Relaxed structures: amorphous Ga50Sn32In18 oxide

A learned potential made each cell by melting and quenching, and DFT then relaxed it at 0 K.

A cell of the glass, with its volume free (Ga19In7O63Sn12), relaxed in r2SCAN+rVV10:
101
Lattice="10.6582 0 0 0 10.6582 0 0 0 10.6582" pbc="T T T"
O 9.582 1.497 0.142
Sn 1.398 3.849 0.119
O 6.073 7.277 0.1
O 10.501 7.716 0.176
O 3.683 0.2 0.392
O 1.647 1.777 0.377
O 6.638 2.277 0.385
Ga 1.716 7.552 0.45
In 10.043 10.081 0.357
Sn 8.584 3.077 0.752
O 10.243 4.344 0.795
O 3.442 8.062 0.964
Sn 7.189 8.652 1.046
In 5.459 0.896 1.251
O 7.612 4.764 1.365
O 4.393 5.439 1.403
O 1.075 9.797 1.502
O 8.44 10.152 1.694
In 9.956 6.155 1.813
Sn 2.299 0.677 1.973
O 2.065 4.041 2.013
Ga 4.394 7.134 2.24
O 8.348 7.425 2.15
O 1.17 7.063 2.252
O 3.855 1.883 2.516
O 8.329 2.417 2.632
Ga 3.973 3.995 2.571
O 5.884 8.198 2.641
O 6.192 0.429 3.081
Ga 1.156 8.692 3.11
O 5.62 3.471 3.308
Ga 7.477 4.149 3.264
Sn 8.184 0.484 3.386
O 1.188 1.64 3.403
O 9.18 5.105 3.434
O 2.704 9.784 3.502
Ga 1.467 3.458 3.679
O 3.532 7.286 3.922
Sn 7.347 7.43 3.957
O 6.451 5.681 4.086
O 3.029 4.375 4.25
O 10.591 9.502 4.166
O 7.866 9.344 4.345
In 5.096 1.655 4.374
O 9.253 1.087 4.938
O 0.332 3.924 5.017
O 0.753 6.716 5.016
O 7.569 3.465 5.057
Ga 9.892 5.513 5.101
Sn 3.749 9.006 5.093
In 0.664 0.713 5.21
O 8.765 7.03 5.328
Sn 2.65 6.043 5.359
O 5.658 8.33 5.587
O 3.969 0.255 5.65
O 6.656 0.762 5.711
Sn 5.945 4.515 5.799
O 4.705 2.867 6.016
In 10.171 8.412 6.008
Ga 6.976 9.619 5.955
O 4.48 5.784 6.2
O 1.916 2.198 6.287
Sn 8.088 1.97 6.381
O 2.947 7.829 6.539
O 1.005 9.827 6.515
O 9.678 4.892 6.944
Ga 3.61 1.594 6.983
Sn 0.696 3.665 7.026
O 6.815 5.951 7.117
O 9.911 2.079 7.19
O 1.956 5.276 7.188
O 8.281 9.251 7.184
Ga 5.322 7.113 7.326
O 7.009 3.447 7.368
O 0.178 7.552 7.937
Ga 8.181 4.945 8.014
O 5.678 8.844 8.199
O 2.64 0.612 8.349
Ga 2.095 6.868 8.269
Ga 1.417 9.905 8.283
O 7.567 1.004 8.386
O 4.698 1.808 8.637
Ga 7.268 9.824 8.732
O 4.067 6.69 8.814
Ga 10.006 1.746 9.025
O 0.665 3.175 8.991
Sn 6.428 2.637 9.109
O 10.573 10.576 9.073
Ga 9.56 7.546 9.242
O 2.237 8.553 9.316
O 8.404 3.446 9.387
O 8.414 6.123 9.461
O 5.801 4.6 9.624
Ga 3.163 1.603 9.827
In 4.398 8.775 9.897
O 8.418 8.918 9.94
O 3.292 3.543 10.111
Ga 4.063 5.258 10.097
O 1.979 5.871 10.141
Ga 6.938 5.691 10.59
O 6.133 9.991 10.589

A cell of the glass, with its volume free (Ga19In7O63Sn12), relaxed in r2SCAN+rVV10:
101
Lattice="10.8499 0 0 0 10.8499 0 0 0 10.8499" pbc="T T T"
Sn 7.235 0.6 0.028
Ga 6.834 4.178 0.017
O 2.267 6.354 0.019
O 2.638 2.65 0.101
In 9.624 8.702 0.169
O 10.261 6.718 0.275
O 4.75 7.235 0.307
Ga 2.375 0.824 0.401
In 3.993 5.173 0.528
Ga 9.726 3.502 0.595
O 10.349 1.692 0.771
O 7.754 2.509 0.813
O 7.707 8.051 0.838
O 6.183 5.3 1.32
O 2.988 9.268 1.334
O 0.163 9.848 1.342
O 5.922 0.962 1.555
Ga 4.523 10.601 1.665
O 8.328 10.532 1.842
Ga 10.236 6.275 2.045
O 2.985 0.832 2.177
O 9.688 4.532 2.178
O 3.951 3.99 2.278
Sn 10.189 0.571 2.533
O 1.073 7.024 2.607
Sn 1.51 8.981 2.65
Ga 7.203 1.851 2.673
Sn 7.44 8.669 2.697
O 5.419 9.324 2.682
Sn 2.562 2.739 3.042
O 9.227 7.544 2.958
Sn 5.597 5.186 3.185
O 3.921 6.416 3.239
O 0.716 1.932 3.259
O 8.947 1.945 3.351
O 6.451 3.364 3.368
O 1.443 4.384 3.521
O 6.42 7.068 3.626
Ga 4.702 8.026 3.839
O 0.239 9.936 3.816
In 10.241 3.641 4.015
Sn 2.115 6.17 4.187
O 2.751 8.506 4.232
O 6.518 1.077 4.433
O 7.87 9.251 4.531
O 3.706 2.427 4.668
O 8.739 5.072 4.847
Ga 5.544 2.745 4.891
In 9.186 7.202 5.027
O 5.587 4.768 5.205
O 0.299 6.37 5.225
O 9.862 0.606 5.394
Sn 7.871 0.143 5.532
O 2.291 0.158 5.571
O 4.921 8.537 5.636
Sn 0.484 10.057 5.814
Ga 7.239 5.1 5.887
O 2.697 5.595 5.988
O 0.192 3.536 6.053
Ga 3.35 9.448 6.132
O 9.939 8.681 6.244
In 3.426 1.606 6.623
O 7.549 6.832 6.623
O 5.4 2.422 6.713
Sn 0.921 5.285 6.839
Ga 6.336 8.282 6.821
O 8.144 1.553 7.044
In 10.17 1.956 7.016
O 1.785 8.854 6.955
O 7.373 9.818 7.109
O 4.217 10.616 7.401
O 7.626 4.209 7.498
O 0.029 10.804 7.736
Ga 6.821 2.525 7.836
In 9.209 9.288 8.073
O 10.322 5.887 8.236
O 5.445 8.224 8.431
O 2.981 2.344 8.469
O 1.77 4.912 8.625
Sn 8.387 5.74 8.684
Ga 1.412 9.572 8.693
O 10.751 2.423 8.928
Ga 4.673 9.926 9.047
O 8.282 7.774 9.18
O 0.002 8.59 9.312
O 6.237 1.638 9.355
O 3.046 8.982 9.363
Ga 1.548 3.239 9.488
O 6.612 5.797 9.583
Ga 4.317 2.192 9.824
Ga 10.471 0.896 9.936
O 8.911 10.703 9.878
O 1.29 0.151 9.987
Ga 0.638 5.863 9.968
O 8.585 4.305 10.155
Sn 6.421 7.71 10.161
O 5.076 3.791 10.251
O 6.141 9.806 10.319
O 4.076 0.401 10.511
O 0.479 4.197 10.784
Ga 3.118 7.964 10.845

A cell of the glass, with its volume free (Ga19In7O63Sn12), relaxed in r2SCAN+rVV10:
101
Lattice="10.7474 0 0 0 10.7474 0 0 0 10.7474" pbc="T T T"
O 0.294 9.132 0.24
O 1.846 4.939 0.324
O 2.939 10.214 0.309
Ga 3.48 5.838 0.376
O 9.722 6.637 0.529
O 7.202 4.787 0.594
Ga 7.428 0.735 0.679
O 2.537 2.201 0.78
O 10.432 3.779 0.836
In 5.538 8.709 0.823
O 0.244 0.877 1.153
Ga 8.124 6.2 1.434
O 2.322 7.204 1.354
O 6.038 10.606 1.466
Ga 2.06 0.52 1.707
O 4.413 4.99 1.709
Sn 0.363 5.542 1.697
O 6.984 7.555 1.74
O 8.358 1.895 1.776
Ga 6.087 4.152 1.943
Ga 10.73 8.91 2.157
O 5.306 2.578 2.426
In 3.257 3.312 2.447
O 9.304 10.042 2.446
O 9.221 5.334 2.639
O 4.573 8.07 2.587
O 1.656 9.558 2.754
Ga 5.339 0.792 2.915
Sn 9.89 1.316 2.934
O 1.476 4.41 2.919
O 0.215 7.231 2.874
O 3.504 0.652 3.013
Ga 2.815 8.017 3.2
O 6.75 5.285 3.251
Ga 5.911 6.993 3.333
O 1.101 1.294 3.544
O 9.923 3.048 4.017
In 8.215 9.588 4.175
Sn 8.491 4.648 4.349
O 6.253 10.713 4.288
O 2.291 6.657 4.415
O 7.243 7.843 4.36
O 2.974 3.169 4.512
Sn 2.296 0.117 4.673
Sn 0.944 3.745 4.745
O 9.065 0.637 4.801
Ga 0.333 7.019 4.827
O 9.96 8.572 4.845
O 7.274 3.186 4.853
O 3.173 9.061 4.897
O 5.139 6.607 5.043
O 10.384 5.293 5.127
Ga 3.545 5.928 5.676
Ga 8.061 1.852 5.758
O 3.854 0.912 5.885
Ga 5.471 10.688 5.968
O 7.931 5.687 6.13
Sn 6.701 7.369 6.199
O 1.264 2.242 6.259
O 2.097 4.723 6.338
O 1.334 10.203 6.327
Sn 3.312 2.839 6.467
O 4.574 4.409 6.579
O 0.786 7.495 6.644
Ga 2.328 8.562 6.572
O 5.303 8.993 6.671
O 6.74 1.029 6.826
In 10.166 9.178 6.815
O 9.172 2.921 6.931
O 7.886 8.924 6.939
O 3.371 7.068 7.271
Ga 8.3 4.509 7.52
Sn 0.039 2.048 7.865
O 9.898 0.141 8.003
O 5.986 6.67 7.951
Ga 5.287 4.972 8.201
O 6.735 3.844 8.302
In 2.029 5.446 8.303
O 3.861 2.232 8.35
Sn 4.755 8.294 8.468
O 2.814 9.249 8.539
In 6.022 1.828 8.588
O 1.14 3.563 8.782
O 9.554 8.3 8.777
Ga 7.923 9.147 8.835
O 9.245 5.094 8.973
O 5.072 10.669 9.03
O 1.3 0.912 9.21
Sn 3.207 0.476 9.266
O 3.882 5.106 9.376
O 1.143 6.945 9.39
Ga 10.019 6.702 9.467
O 9.787 2.061 9.652
O 6.412 8.545 9.656
Sn 10.304 0.12 10.116
O 4.06 7.627 10.308
O 8.361 10.328 10.289
O 6.879 2.133 10.384
Sn 2.097 8.4 10.462
Ga 1.182 3.204 10.634
In 8.608 3.442 10.637

A cell of the glass, with its volume free (Ga19In7O63Sn12), relaxed in r2SCAN+rVV10:
101
Lattice="10.8151 0 0 0 10.8151 0 0 0 10.8151" pbc="T T T"
Sn 9.488 6.94 0.025
O 5.342 6.253 0.38
Ga 4.493 1.46 0.701
O 0.059 5.676 0.676
O 9.339 8.761 0.764
O 8.227 0.17 0.959
Ga 6.449 3.663 0.971
O 8.138 5.974 1.16
O 1.028 3.324 1.336
In 0.934 1.276 1.487
O 6.614 8.578 1.47
O 6.203 1.867 1.582
O 8.269 3.418 1.643
O 2.783 5.918 1.554
O 3.198 9.048 1.668
Ga 8.402 1.644 2.077
Sn 6.356 6.582 2.097
Sn 8.19 9.526 2.428
O 3.907 1.109 2.462
O 5.723 4.576 2.494
Sn 1.405 4.906 2.629
Ga 3.042 7.472 2.687
O 10.072 1.288 2.778
Ga 8.725 4.839 2.81
O 1.503 10.786 2.977
Ga 3.246 10.225 3.16
O 4.844 7.129 3.307
O 7.598 0.575 3.437
Sn 5.702 1.155 3.45
O 10.461 4.601 3.458
O 7.703 6.253 3.525
O 2.814 3.781 3.612
O 9.79 9.145 3.608
O 1.647 6.677 3.778
O 7.197 8.781 4.109
O 4.926 10.288 4.151
Sn 10.809 0.049 4.312
Sn 4.689 4.372 4.266
O 3.113 8.656 4.287
O 8.195 3.949 4.542
Ga 5.355 8.506 4.546
O 5.437 2.543 4.835
O 0.558 1.832 5.045
In 10.005 3.356 5.251
Ga 7.628 5.58 5.338
Ga 1.576 7.873 5.281
Ga 8.674 8.723 5.265
O 5.779 5.581 5.42
In 2.271 2.867 5.637
O 9.023 6.865 5.571
O 1.162 9.747 5.633
O 9.338 10.531 5.633
O 3.333 1.088 5.861
O 3.577 4.519 5.993
O 0.795 4.217 6.3
O 5.505 8.047 6.338
O 6.867 0.185 6.703
In 5.253 1.518 6.844
O 0.414 7.278 6.773
O 2.873 8.087 6.802
Sn 2.777 10.234 6.817
In 4.28 6.314 6.88
Ga 8.613 0.659 7.006
O 9.221 2.434 7.059
O 8.175 8.612 7.154
O 7.938 5.264 7.255
Sn 9.265 6.904 7.612
Sn 6.339 9.293 7.749
O 4.564 10.427 7.749
O 1.372 1.741 8.039
O 6.677 2.688 8.022
Ga 1.06 4.775 7.976
O 4.036 2.655 8.198
O 2.404 6.01 8.298
Sn 1.48 7.872 8.405
Sn 8.436 3.703 8.453
O 9.47 0.119 8.553
O 10.144 5.133 8.645
O 1.832 9.891 8.578
O 4.975 5.43 8.702
Ga 5.423 3.598 9.038
Ga 10.772 1.272 9.06
O 10.424 7.802 9.205
O 5.546 8.073 9.249
Ga 2.603 2.331 9.259
O 8.087 6.887 9.384
O 7.348 9.913 9.509
O 1.753 3.986 9.629
Ga 6.373 6.318 9.643
O 9.803 2.803 9.822
O 7.06 4.322 10.001
O 2.486 7.816 10.145
In 3.35 5.912 10.346
Ga 9.106 10.21 10.287
In 2.848 9.822 10.522
O 0.092 0.269 10.66
Ga 0.134 4.027 10.669
Ga 6.075 9.283 10.657
O 4.802 10.589 10.74
O 2.666 1.237 10.786
O 4.765 3.219 10.785

A cell of the glass, with its volume free (Ga18In6O60Sn12), relaxed in r2SCAN+rVV10:
96
Lattice="10.4137 0 0 0 10.4137 0 0 0 10.4137" pbc="T T T"
O 9.616 7.55 0.038
O 8.407 10.038 0.094
O 5.607 3.649 0.163
In 2.235 7.957 0.377
O 5.986 0.309 0.537
O 8.007 5.296 0.462
O 6.65 7.746 0.646
O 8.182 2.406 0.688
O 2.74 3.528 0.847
O 1.455 6.154 0.934
O 4.049 8.755 0.852
O 4.456 6.097 0.953
O 10.41 3.86 1.119
Sn 9.993 9.366 1.218
Ga 7.569 0.822 1.32
Sn 1.2 2.23 1.4
Ga 8.22 6.906 1.381
Sn 4.24 0.225 1.532
Ga 5.533 3.347 1.925
Ga 8.719 4.021 1.927
Sn 2.925 5.208 2.006
O 10.157 0.793 2.095
O 2.352 0.33 2.221
Sn 5.197 7.596 2.184
O 1.065 8.432 2.357
O 8.686 8.426 2.489
O 4.775 1.807 2.65
O 9.22 5.898 2.708
O 7.072 3.749 2.813
Ga 0.443 6.759 3.027
O 7.614 0.614 3.134
O 4.341 4.28 3.099
O 5.223 9.451 3.091
O 6.711 6.658 3.165
O 1.77 2.653 3.268
O 3.686 6.92 3.354
O 9.57 3.133 3.542
O 1.51 5.337 3.517
Ga 9.254 1.325 3.778
Sn 1.878 10.041 3.994
Sn 3.572 2.658 4.247
Ga 8.326 7.395 4.159
Ga 6.488 10.077 4.341
Ga 0.704 3.856 4.398
In 6.393 4.829 4.417
O 0.117 0.161 4.732
O 10.165 7.352 4.71
O 3.216 0.801 4.974
O 2.223 8.48 5.091
Ga 3.668 7.103 5.218
O 7.345 8.64 5.211
O 5.064 3.269 5.372
O 8.435 1.227 5.505
O 2.241 3.494 5.56
O 7.898 6.148 5.61
O 5.948 0.634 5.789
O 5.197 5.878 5.844
O 10.31 4.032 6.121
Ga 0.892 7.613 6.117
O 7.331 3.631 6.217
O 2.289 6.358 6.349
O 4.69 8.304 6.292
Sn 9.641 0.218 6.643
Ga 7.063 1.818 6.736
Sn 6.49 7.325 6.776
In 4.235 0.837 6.913
Ga 5.498 4.161 7.022
Sn 8.731 4.837 7.053
Ga 1.332 3.177 7.158
O 10.401 8.872 7.274
O 0.577 1.402 7.418
O 2.715 9.856 7.632
O 5.597 2.419 7.873
O 6.957 5.524 7.944
O 2.851 2.16 7.968
Ga 2.734 5.719 8.04
O 9.952 6.287 7.953
O 8.292 1.039 8.084
Ga 4.002 8.54 8.076
O 7.787 8.496 8.085
O 4.321 4.815 8.378
O 5.161 10.02 8.48
O 1.548 4.437 8.584
Ga 9.454 7.917 8.629
O 9.224 3.768 8.706
O 5.505 7.489 8.709
O 2.713 7.372 8.844
Sn 1.786 0.597 8.944
Ga 9.04 2.115 9.471
In 3.993 2.951 9.527
Sn 6.577 9.22 9.608
In 10.391 5.145 9.9
In 6.026 5.654 9.881
O 0.445 1.704 9.994
O 0.973 9.482 10.088
O 3.222 1.084 10.358

A cell of the glass, with its volume free (Ga19In7O63Sn12), relaxed in r2SCAN+rVV10:
101
Lattice="10.6524 0 0 0 10.6524 0 0 0 10.6524" pbc="T T T"
In 8.33 5.837 0.246
O 3.931 8.112 0.216
O 10.322 10.449 0.461
O 7.285 3.863 0.652
Ga 8.179 2.176 0.75
O 9.496 7.558 0.84
O 6.745 8.832 0.948
O 4.321 2.882 1.054
Ga 3.665 1.078 1.203
Sn 8.75 9.396 1.203
O 2.35 10.179 1.159
O 3.068 6.063 1.432
In 0.748 1.253 1.48
O 1.206 3.968 1.5
O 6.71 6.137 1.551
O 5.174 0.203 1.775
O 7.913 0.49 1.776
Sn 2.245 7.971 1.755
O 9.702 2.607 1.857
In 5.417 7.582 1.918
In 3.152 4.111 2.368
O 8.994 5.33 2.352
O 2.56 1.845 2.525
Ga 10.496 4.262 2.699
Sn 7.017 4.537 2.692
Ga 9.919 7.16 2.715
O 0.648 8.531 2.759
O 7.298 2.568 2.912
O 3.754 7.967 3.075
O 10.464 0.522 3.216
O 0.625 5.977 3.226
O 8.602 8.42 3.211
Sn 6.412 0.797 3.302
O 5.034 4.574 3.324
Ga 9.193 1.821 3.575
O 5.996 7.056 4.059
O 6.146 9.605 4.059
O 2.872 10.202 4.208
Ga 2.97 1.381 4.3
O 2.233 4.073 4.283
Ga 4.356 9.162 4.324
O 9.957 3.397 4.389
O 4.844 1.647 4.462
In 0.787 9.915 4.507
O 8.007 0.852 4.639
O 7.41 4.772 4.677
Ga 1.628 5.915 4.795
Sn 7.504 8.018 4.907
Sn 5.396 5.397 5.13
O 1.426 1.479 5.258
O 1.469 7.867 5.399
Ga 0.982 3.248 5.537
O 9.165 6.91 5.482
Ga 9.131 4.966 5.613
O 3.358 6.009 5.727
O 0.439 5.06 5.942
O 10.006 9.656 5.99
O 4.546 8.702 6.076
Ga 8.201 0.135 6.321
Ga 5.155 2.063 6.32
O 4.877 3.892 6.413
O 6.354 6.44 6.563
Ga 10.419 7.914 6.614
O 7.535 9.034 6.657
O 6.329 0.737 6.845
Sn 2.964 7.684 6.895
O 3.784 0.947 7.033
O 8.848 4.394 7.28
O 1.68 3.106 7.359
Ga 4.955 10.063 7.358
O 9.029 1.308 7.467
In 3.084 4.6 7.624
O 1.197 7.137 7.763
O 3.323 9.172 8.14
Ga 8.424 2.961 8.224
O 4.064 6.457 8.231
Sn 6.089 5.7 8.338
O 9.624 8.055 8.373
Sn 2.551 1.664 8.511
Ga 7.763 8.526 8.539
O 6.703 3.756 8.589
O 1.31 0.046 8.73
O 4.011 3.028 8.818
O 5.909 9.277 8.769
In 9.927 0.448 9.174
O 7.389 6.835 9.274
Ga 0.205 6.975 9.357
O 2.19 5.167 9.505
O 9.221 2.393 9.825
O 8.174 9.919 9.779
Sn 2.549 9.514 9.897
O 3.964 0.46 9.994
O 10.201 5.336 9.995
O 5.153 5.275 10.123
O 1.429 2.256 10.173
Sn 5.51 3.266 10.18
Ga 3.543 6.26 10.236
O 6.602 1.558 10.287
Ga 0.939 4.075 10.327
O 1.418 7.9 10.458
Sn 6.033 10.325 10.476
